Relaxed structures from a DFT study of Ag on Ti's site at the prismatic ⟨a⟩ edge dislocation in Ti (P63/mmc)

They can include metastable forms and reference structures, such as a clean host or a free molecule. Learned potentials proposed many of the starting structures, and made any amorphous part.

The defect in the dipole's cell (AgTi647), relaxed in PBEsol with the first 418 atoms held:
648
Lattice="39.0903 0 0 1.3669 30.2865 0 0 0 9.1859" pbc="T T T"
Ti 23.411 1.481 0.001
Ti 35.373 1.464 0.001
Ti 38.375 1.549 0.001
Ti 20.424 1.571 0.001
Ti 2.349 1.72 0.001
Ti 17.387 1.731 0.001
Ti 5.351 1.794 0.001
Ti 8.366 1.8 0.001
Ti 11.387 1.804 0.001
Ti 14.396 1.802 0.001
Ti 24.913 3.932 0.001
Ti 27.893 3.876 0.001
Ti 30.874 3.868 0.001
Ti 33.861 3.909 0.001
Ti 21.937 4.013 0.001
Ti 36.849 3.979 0.001
Ti 0.764 4.079 0.001
Ti 18.945 4.115 0.001
Ti 3.854 4.269 0.001
Ti 6.862 4.295 0.001
Ti 9.87 4.295 0.001
Ti 12.877 4.305 0.001
Ti 15.878 4.289 0.001
Ti 26.432 6.398 0.001
Ti 29.382 6.362 0.001
Ti 32.337 6.375 0.001
Ti 35.302 6.436 0.001
Ti 23.477 6.478 0.001
Ti 38.282 6.525 0.001
Ti 2.228 6.642 0.002
Ti 20.506 6.574 0.001
Ti 17.483 6.685 0.001
Ti 5.391 6.898 0.001
Ti 8.375 6.884 0.002
Ti 11.351 6.891 0.001
Ti 14.333 6.92 0.001
Ti 27.943 8.894 0.002
Ti 30.827 8.877 0.002
Ti 33.71 8.913 0.002
Ti 25.071 8.961 0.001
Ti 36.578 9 0.001
Ti 22.211 9.059 0.001
Ti 39.423 9.109 0.001
Ti 19.377 9.171 0.001
Ti 3.113 9.296 0.001
Ti 16.602 9.344 0.001
Ti 5.839 9.607 0.001
Ti 8.523 9.632 0
Ti 11.192 9.638 0.001
Ti 13.875 9.627 0
Ti 23.729 11.575 0.001
Ti 37.869 11.627 0.001
Ti 20.923 11.703 0.001
Ti 1.561 11.802 0.001
Ti 18.141 11.864 0.001
Ti 4.327 12.024 0.001
Ti 15.372 12.058 0
Ti 7.117 12.158 0
Ti 9.85 12.176 0
Ti 12.583 12.172 0
Ti 19.621 14.385 0.001
Ti 2.85 14.49 0
Ti 16.836 14.532 0
Ti 5.649 14.619 0
Ti 14.035 14.642 0
Ti 8.451 14.713 0
Ti 11.234 14.721 0
Ti 18.288 17.035 0.001
Ti 4.19 17.102 0
Ti 15.478 17.134 0
Ti 7.008 17.199 0
Ti 12.66 17.216 0
Ti 9.834 17.254 0
Ti 16.933 19.626 0.001
Ti 5.546 19.679 0
Ti 8.393 19.742 0
Ti 14.098 19.705 0
Ti 11.25 19.751 0
Ti 4.048 22.139 0
Ti 18.423 22.095 0.001
Ti 6.919 22.209 0
Ti 9.806 22.24 0
Ti 12.693 22.23 0
Ti 15.567 22.177 0
Ti 17.145 24.63 0.001
Ti 5.343 24.656 0.001
Ti 8.299 24.703 0.001
Ti 11.252 24.716 0.001
Ti 14.201 24.69 0
Ti 3.774 27.076 0.001
Ti 6.763 27.138 0.001
Ti 15.732 27.129 0.001
Ti 18.709 27.059 0.001
Ti 9.754 27.17 0.001
Ti 12.748 27.167 0.001
Ti 2.236 29.48 0.001
Ti 20.234 29.476 0.001
Ti 5.241 29.573 0.001
Ti 8.236 29.614 0.001
Ti 11.249 29.623 0.001
Ti 14.257 29.614 0.001
Ti 17.243 29.571 0.001
Ti 21.884 0.766 2.297
Ti 36.899 0.769 2.298
Ti 0.867 0.935 2.298
Ti 18.854 0.921 2.297
Ti 3.864 1.004 2.298
Ti 6.856 1.041 2.298
Ti 9.875 1.048 2.298
Ti 12.889 1.037 2.298
Ti 15.872 0.995 2.297
Ti 26.385 3.129 2.298
Ti 29.379 3.104 2.298
Ti 32.376 3.125 2.298
Ti 23.403 3.187 2.298
Ti 35.368 3.178 2.298
Ti 20.412 3.292 2.297
Ti 38.373 3.281 2.298
Ti 2.346 3.454 2.298
Ti 5.339 3.489 2.298
Ti 8.357 3.471 2.298
Ti 11.383 3.473 2.298
Ti 14.395 3.491 2.297
Ti 17.376 3.454 2.297
Ti 24.949 5.619 2.298
Ti 27.9 5.572 2.298
Ti 30.854 5.567 2.298
Ti 33.814 5.604 2.298
Ti 22 5.694 2.297
Ti 36.776 5.669 2.298
Ti 0.678 5.772 2.298
Ti 19.022 5.796 2.297
Ti 3.771 5.925 2.298
Ti 6.843 5.861 2.298
Ti 9.865 5.852 2.298
Ti 12.887 5.869 2.298
Ti 15.95 5.94 2.297
Ti 29.377 8.042 2.298
Ti 23.627 8.146 2.298
Ti 26.494 8.072 2.298
Ti 32.266 8.056 2.298
Ti 35.148 8.111 2.298
Ti 20.787 8.239 2.297
Ti 38.002 8.199 2.298
Ti 1.756 8.311 2.298
Ti 7.156 8.42 2.299
Ti 9.861 8.409 2.297
Ti 12.566 8.43 2.298
Ti 17.958 8.35 2.297
Ti 4.507 8.522 2.297
Ti 15.214 8.545 2.297
Ti 25.107 10.613 2.298
Ti 22.278 10.708 2.297
Ti 36.501 10.655 2.298
Ti 19.467 10.822 2.297
Ti 39.325 10.765 2.298
Ti 3.027 10.933 2.298
Ti 8.491 11.031 2.296
Ti 11.216 11.036 2.297
Ti 16.682 10.976 2.297
Ti 5.783 11.106 2.297
Ti 13.925 11.126 2.296
Ti 20.94 13.322 2.297
Ti 1.539 13.408 2.297
Ti 18.159 13.468 2.297
Ti 4.312 13.583 2.297
Ti 15.382 13.616 2.296
Ti 7.101 13.678 2.296
Ti 9.845 13.676 2.296
Ti 12.59 13.691 2.296
Ti 19.62 15.993 2.297
Ti 2.842 16.089 2.297
Ti 16.836 16.133 2.297
Ti 5.642 16.208 2.297
Ti 14.029 16.231 2.296
Ti 8.444 16.283 2.297
Ti 11.225 16.29 2.296
Ti 4.16 18.729 2.297
Ti 18.306 18.656 2.297
Ti 6.988 18.82 2.297
Ti 12.653 18.835 2.297
Ti 15.484 18.76 2.297
Ti 9.82 18.866 2.297
Ti 5.482 21.335 2.297
Ti 16.987 21.277 2.297
Ti 8.358 21.395 2.297
Ti 11.242 21.402 2.297
Ti 14.12 21.357 2.297
Ti 3.851 23.811 2.297
Ti 15.668 23.847 2.297
Ti 18.626 23.76 2.297
Ti 6.816 23.886 2.297
Ti 9.772 23.919 2.297
Ti 12.721 23.905 2.297
Ti 20.179 26.227 2.297
Ti 2.291 26.268 2.297
Ti 5.279 26.346 2.297
Ti 17.201 26.312 2.297
Ti 8.265 26.399 2.297
Ti 11.247 26.414 2.297
Ti 14.226 26.38 2.297
Ti 21.695 28.668 2.297
Ti 39.85 28.698 2.297
Ti 3.764 28.789 2.297
Ti 6.75 28.849 2.297
Ti 15.731 28.833 2.297
Ti 18.706 28.764 2.297
Ti 9.744 28.885 2.297
Ti 12.745 28.879 2.297
Ti 23.411 1.481 4.594
Ti 35.373 1.464 4.594
Ti 38.375 1.549 4.594
Ti 20.424 1.571 4.594
Ti 2.349 1.72 4.594
Ti 17.387 1.73 4.594
Ti 5.351 1.794 4.594
Ti 8.366 1.8 4.594
Ti 11.387 1.803 4.594
Ti 14.396 1.802 4.594
Ti 24.913 3.932 4.594
Ti 27.893 3.875 4.594
Ti 30.874 3.868 4.594
Ti 33.861 3.909 4.594
Ti 21.937 4.013 4.594
Ti 36.849 3.979 4.594
Ti 0.764 4.079 4.594
Ti 18.945 4.115 4.594
Ti 3.854 4.269 4.594
Ti 6.862 4.295 4.594
Ti 9.87 4.295 4.594
Ti 12.877 4.305 4.594
Ti 15.878 4.289 4.594
Ti 26.432 6.398 4.594
Ti 29.382 6.362 4.594
Ti 32.337 6.375 4.594
Ti 35.302 6.436 4.594
Ti 23.477 6.478 4.594
Ti 38.282 6.525 4.594
Ti 2.228 6.642 4.595
Ti 20.506 6.574 4.594
Ti 17.483 6.685 4.594
Ti 5.39 6.898 4.594
Ti 8.375 6.884 4.595
Ti 11.351 6.89 4.594
Ti 14.332 6.92 4.594
Ti 27.943 8.894 4.594
Ti 30.827 8.877 4.595
Ti 33.71 8.913 4.595
Ti 25.071 8.961 4.594
Ti 36.578 9 4.594
Ti 22.211 9.059 4.594
Ti 39.423 9.109 4.594
Ti 19.377 9.171 4.594
Ti 3.113 9.296 4.594
Ti 16.602 9.344 4.594
Ti 5.839 9.607 4.594
Ti 8.523 9.632 4.593
Ti 11.192 9.638 4.594
Ti 13.875 9.628 4.593
Ti 23.729 11.575 4.594
Ti 37.869 11.626 4.594
Ti 20.923 11.703 4.594
Ti 1.561 11.802 4.594
Ti 18.142 11.864 4.594
Ti 4.327 12.024 4.593
Ti 15.372 12.058 4.593
Ti 7.117 12.158 4.593
Ti 9.85 12.176 4.593
Ti 12.583 12.172 4.593
Ti 19.621 14.385 4.594
Ti 2.85 14.49 4.593
Ti 16.836 14.532 4.593
Ti 5.649 14.619 4.593
Ti 14.035 14.642 4.593
Ti 8.451 14.714 4.593
Ti 11.234 14.721 4.593
Ti 18.288 17.035 4.594
Ti 4.19 17.102 4.593
Ti 15.478 17.134 4.593
Ti 7.008 17.199 4.593
Ti 12.66 17.216 4.593
Ti 9.834 17.254 4.593
Ti 16.933 19.626 4.593
Ti 5.546 19.679 4.593
Ti 8.393 19.742 4.593
Ti 14.098 19.705 4.593
Ti 11.25 19.751 4.593
Ti 4.048 22.139 4.593
Ti 18.423 22.095 4.593
Ti 6.919 22.209 4.593
Ti 9.806 22.24 4.593
Ti 12.693 22.23 4.593
Ti 15.567 22.177 4.593
Ti 17.145 24.63 4.593
Ti 5.343 24.656 4.594
Ti 8.299 24.703 4.593
Ti 11.252 24.716 4.593
Ti 14.201 24.69 4.593
Ti 3.774 27.076 4.594
Ti 6.763 27.138 4.594
Ti 15.732 27.129 4.594
Ti 18.709 27.059 4.594
Ti 9.754 27.17 4.594
Ti 12.748 27.167 4.594
Ti 2.236 29.48 4.594
Ti 20.234 29.476 4.594
Ti 5.241 29.573 4.594
Ti 8.236 29.614 4.594
Ti 11.249 29.623 4.594
Ti 14.257 29.615 4.594
Ti 17.243 29.571 4.594
Ti 21.884 0.766 6.89
Ti 36.899 0.769 6.89
Ti 0.867 0.935 6.891
Ti 18.854 0.92 6.89
Ti 3.864 1.004 6.89
Ti 6.856 1.041 6.891
Ti 9.875 1.048 6.891
Ti 12.889 1.037 6.89
Ti 15.872 0.995 6.89
Ti 26.385 3.129 6.891
Ti 29.379 3.104 6.891
Ti 32.376 3.125 6.891
Ti 23.403 3.187 6.89
Ti 35.368 3.178 6.891
Ti 20.412 3.292 6.89
Ti 38.373 3.281 6.891
Ti 2.346 3.454 6.891
Ti 5.339 3.489 6.891
Ti 8.357 3.471 6.891
Ti 11.383 3.473 6.891
Ti 14.395 3.491 6.89
Ti 17.376 3.454 6.89
Ti 24.949 5.619 6.891
Ti 27.901 5.572 6.891
Ti 30.854 5.567 6.891
Ti 33.814 5.604 6.891
Ti 22 5.694 6.89
Ti 36.776 5.669 6.891
Ti 0.678 5.773 6.891
Ti 19.022 5.796 6.89
Ti 3.771 5.925 6.891
Ti 6.843 5.861 6.89
Ti 9.865 5.852 6.891
Ti 12.887 5.869 6.891
Ti 15.95 5.94 6.89
Ti 29.377 8.042 6.891
Ti 23.627 8.146 6.891
Ti 26.494 8.072 6.891
Ti 32.266 8.056 6.891
Ti 35.148 8.111 6.891
Ti 20.787 8.239 6.89
Ti 38.002 8.199 6.891
Ti 1.756 8.311 6.891
Ti 7.156 8.42 6.893
Ti 9.861 8.409 6.89
Ti 12.566 8.43 6.89
Ti 17.958 8.35 6.89
Ti 4.507 8.522 6.89
Ti 15.214 8.545 6.89
Ti 25.107 10.613 6.891
Ti 22.278 10.708 6.89
Ti 36.501 10.655 6.891
Ti 19.467 10.822 6.89
Ti 39.325 10.765 6.891
Ti 3.027 10.933 6.891
Ti 8.491 11.031 6.889
Ti 11.216 11.037 6.89
Ti 16.682 10.977 6.89
Ti 5.783 11.106 6.89
Ti 13.925 11.126 6.889
Ti 20.94 13.322 6.89
Ti 1.539 13.408 6.89
Ti 18.159 13.468 6.89
Ti 4.312 13.583 6.89
Ti 15.382 13.616 6.889
Ti 7.101 13.678 6.889
Ti 9.845 13.676 6.89
Ti 12.59 13.691 6.889
Ti 19.62 15.993 6.89
Ti 2.842 16.089 6.89
Ti 16.835 16.133 6.89
Ti 5.642 16.209 6.89
Ti 14.029 16.231 6.89
Ti 8.444 16.283 6.89
Ti 11.226 16.29 6.89
Ti 4.16 18.729 6.89
Ti 18.306 18.656 6.89
Ti 6.988 18.82 6.89
Ti 12.653 18.835 6.89
Ti 15.484 18.76 6.89
Ti 9.82 18.866 6.89
Ti 5.482 21.335 6.89
Ti 16.987 21.277 6.89
Ti 8.358 21.395 6.89
Ti 11.242 21.402 6.89
Ti 14.12 21.357 6.89
Ti 3.851 23.811 6.89
Ti 15.668 23.847 6.89
Ti 18.626 23.76 6.89
Ti 6.816 23.886 6.89
Ti 9.772 23.919 6.89
Ti 12.721 23.905 6.89
Ti 20.179 26.227 6.89
Ti 2.291 26.268 6.89
Ti 5.279 26.346 6.89
Ti 17.201 26.312 6.89
Ti 8.265 26.399 6.89
Ti 11.247 26.414 6.89
Ti 14.226 26.38 6.89
Ti 21.695 28.668 6.89
Ti 39.85 28.698 6.89
Ti 3.764 28.789 6.89
Ti 6.75 28.849 6.89
Ti 15.731 28.832 6.89
Ti 18.706 28.764 6.89
Ti 9.744 28.885 6.89
Ti 12.745 28.879 6.89
Ti 26.392 1.416 0.001
Ti 29.386 1.383 0.001
Ti 32.383 1.408 0.001
Ti 29.385 11.42 0.002
Ti 32.225 11.43 0.002
Ti 26.554 11.479 0.002
Ti 35.055 11.508 0.002
Ti 27.993 14.013 0
Ti 30.789 13.969 0.005
Ti 33.586 14.031 0
Ti 25.185 14.097 0.003
Ti 36.39 14.137 0.003
Ti 22.4 14.23 0.001
Ti 39.162 14.312 0.001
Ti 26.622 16.612 0.006
Ti 29.412 16.562 0.005
Ti 32.143 16.567 0.005
Ti 34.935 16.639 0.006
Ti 21.081 16.905 0
Ti 1.383 16.986 0
Ti 30.77 19.206 0.018
Ti 22.557 19.408 0.004
Ti 19.755 19.526 0.001
Ti 38.988 19.471 0.004
Ti 2.713 19.585 0
Ti 26.806 21.733 0.045
Ti 34.713 21.744 0.045
Ti 24.069 21.89 0.003
Ti 37.46 21.935 0.003
Ti 29.237 24.394 0.013
Ti 32.295 24.398 0.014
Ti 20.095 24.549 0.001
Ti 23.079 24.453 0.007
Ti 38.478 24.481 0.007
Ti 2.382 24.581 0.001
Ti 24.732 26.793 0.001
Ti 27.722 26.776 0.001
Ti 33.803 26.777 0.001
Ti 36.801 26.796 0.001
Ti 21.699 26.949 0
Ti 39.861 26.967 0.001
Ti 29.245 29.216 0.001
Ti 32.269 29.215 0.002
Ti 23.262 29.323 0.001
Ti 26.245 29.257 -0.001
Ti 35.275 29.253 -0.001
Ti 38.271 29.315 0.001
Ti 24.875 0.685 2.297
Ti 27.874 0.654 2.298
Ti 30.892 0.654 2.298
Ti 33.897 0.688 2.297
Ti 27.949 10.549 2.298
Ti 30.804 10.537 2.298
Ti 33.66 10.572 2.298
Ti 29.372 13.044 2.298
Ti 26.551 13.107 2.298
Ti 32.212 13.057 2.298
Ti 35.032 13.138 2.298
Ti 23.737 13.195 2.297
Ti 37.846 13.245 2.297
Ti 27.98 15.6 2.297
Ti 30.781 15.551 2.298
Ti 33.585 15.622 2.297
Ti 25.176 15.696 2.297
Ti 36.39 15.738 2.297
Ti 22.396 15.836 2.297
Ti 39.162 15.912 2.297
Ti 29.375 18.09 2.297
Ti 32.171 18.1 2.297
Ti 26.634 18.177 2.298
Ti 34.916 18.21 2.296
Ti 23.876 18.343 2.297
Ti 37.67 18.409 2.297
Ti 21.103 18.516 2.297
Ti 1.353 18.601 2.297
Ti 28.158 20.61 2.297
Ti 33.372 20.626 2.297
Ag 30.763 20.747 2.296
Ti 25.415 20.851 2.296
Ti 36.114 20.906 2.297
Ti 22.659 21.052 2.297
Ti 38.875 21.122 2.297
Ti 2.618 21.238 2.297
Ti 19.842 21.172 2.297
Ti 27.743 23.372 2.296
Ti 33.791 23.384 2.296
Ti 30.768 23.464 2.297
Ti 24.655 23.555 2.297
Ti 36.898 23.603 2.296
Ti 21.603 23.659 2.297
Ti 39.959 23.713 2.297
Ti 26.239 25.975 2.297
Ti 29.247 25.994 2.297
Ti 32.276 26.001 2.297
Ti 35.287 25.992 2.297
Ti 23.171 26.129 2.297
Ti 38.377 26.17 2.297
Ti 24.733 28.519 2.297
Ti 27.726 28.473 2.297
Ti 30.755 28.473 2.297
Ti 33.787 28.479 2.297
Ti 36.787 28.532 2.297
Ti 26.806 21.733 4.542
Ti 26.392 1.416 4.594
Ti 29.386 1.383 4.595
Ti 32.383 1.408 4.594
Ti 29.385 11.42 4.594
Ti 32.225 11.43 4.594
Ti 26.554 11.479 4.593
Ti 35.055 11.507 4.593
Ti 27.993 14.013 4.595
Ti 30.789 13.969 4.59
Ti 33.587 14.031 4.595
Ti 25.185 14.097 4.592
Ti 36.39 14.137 4.592
Ti 22.4 14.23 4.594
Ti 39.162 14.312 4.593
Ti 26.622 16.611 4.589
Ti 29.412 16.562 4.59
Ti 32.143 16.566 4.589
Ti 34.935 16.639 4.588
Ti 23.856 16.758 4.598
Ti 37.695 16.82 4.598
Ti 21.081 16.904 4.595
Ti 1.383 16.986 4.594
Ti 28.054 19.108 4.609
Ti 33.484 19.116 4.609
Ti 30.77 19.205 4.576
Ti 25.327 19.259 4.601
Ti 36.211 19.303 4.602
Ti 22.557 19.408 4.59
Ti 19.755 19.526 4.593
Ti 38.988 19.471 4.59
Ti 2.713 19.585 4.593
Ti 34.714 21.745 4.55
Ti 24.069 21.89 4.59
Ti 37.46 21.935 4.591
Ti 1.2 22.045 4.595
Ti 21.257 21.998 4.595
Ti 26.181 24.336 4.602
Ti 35.363 24.344 4.602
Ti 29.238 24.393 4.579
Ti 32.296 24.399 4.579
Ti 20.095 24.55 4.593
Ti 23.079 24.453 4.587
Ti 38.479 24.481 4.587
Ti 2.382 24.581 4.593
Ti 24.732 26.793 4.593
Ti 27.723 26.776 4.592
Ti 30.761 26.784 4.597
Ti 33.803 26.778 4.593
Ti 36.801 26.796 4.594
Ti 21.699 26.949 4.594
Ti 39.861 26.967 4.594
Ti 29.245 29.216 4.593
Ti 32.27 29.214 4.593
Ti 23.262 29.323 4.593
Ti 26.245 29.257 4.595
Ti 35.275 29.253 4.595
Ti 38.271 29.315 4.593
Ti 29.399 21.846 4.69
Ti 32.121 21.852 4.691
Ti 24.876 0.684 6.89
Ti 27.874 0.651 6.89
Ti 30.893 0.651 6.891
Ti 33.896 0.686 6.891
Ti 27.948 10.548 6.891
Ti 30.805 10.534 6.891
Ti 33.661 10.572 6.891
Ti 29.375 13.04 6.891
Ti 26.549 13.104 6.891
Ti 32.209 13.052 6.891
Ti 35.035 13.135 6.891
Ti 23.737 13.196 6.89
Ti 37.846 13.245 6.89
Ti 30.782 15.527 6.891
Ti 27.981 15.599 6.891
Ti 33.584 15.621 6.891
Ti 25.182 15.685 6.89
Ti 36.384 15.726 6.89
Ti 22.395 15.834 6.89
Ti 39.163 15.91 6.89
Ti 29.422 18.073 6.89
Ti 32.125 18.078 6.889
Ti 26.63 18.152 6.89
Ti 34.921 18.184 6.89
Ti 23.869 18.354 6.89
Ti 37.677 18.422 6.89
Ti 21.105 18.522 6.89
Ti 1.351 18.605 6.89
Ti 28.081 20.598 6.891
Ti 30.764 20.631 6.889
Ti 33.447 20.613 6.89
Ti 25.423 20.89 6.889
Ti 36.105 20.947 6.89
Ti 22.666 21.048 6.889
Ti 38.87 21.117 6.89
Ti 2.618 21.238 6.89
Ti 19.841 21.173 6.89
Ti 27.792 23.319 6.89
Ti 33.74 23.332 6.889
Ti 30.766 23.417 6.889
Ti 24.613 23.56 6.89
Ti 36.941 23.608 6.889
Ti 21.606 23.665 6.89
Ti 39.956 23.718 6.89
Ti 26.238 25.976 6.89
Ti 29.234 25.968 6.889
Ti 32.286 25.974 6.89
Ti 35.288 25.993 6.89
Ti 23.171 26.123 6.89
Ti 38.379 26.165 6.89
Ti 24.731 28.517 6.89
Ti 27.73 28.466 6.89
Ti 30.755 28.468 6.89
Ti 33.782 28.473 6.89
Ti 36.789 28.531 6.89
Ti 29.4 21.848 9.091
Ti 32.123 21.854 9.09
Ti 23.856 16.758 9.182
Ti 37.695 16.819 9.182
Ti 28.054 19.108 9.172
Ti 33.483 19.115 9.171
Ti 25.327 19.259 9.179
Ti 36.211 19.303 9.178
Ti 1.2 22.045 9.185
Ti 21.257 21.998 9.184
Ti 26.18 24.336 9.178
Ti 35.362 24.343 9.177
Ti 30.761 26.783 9.182
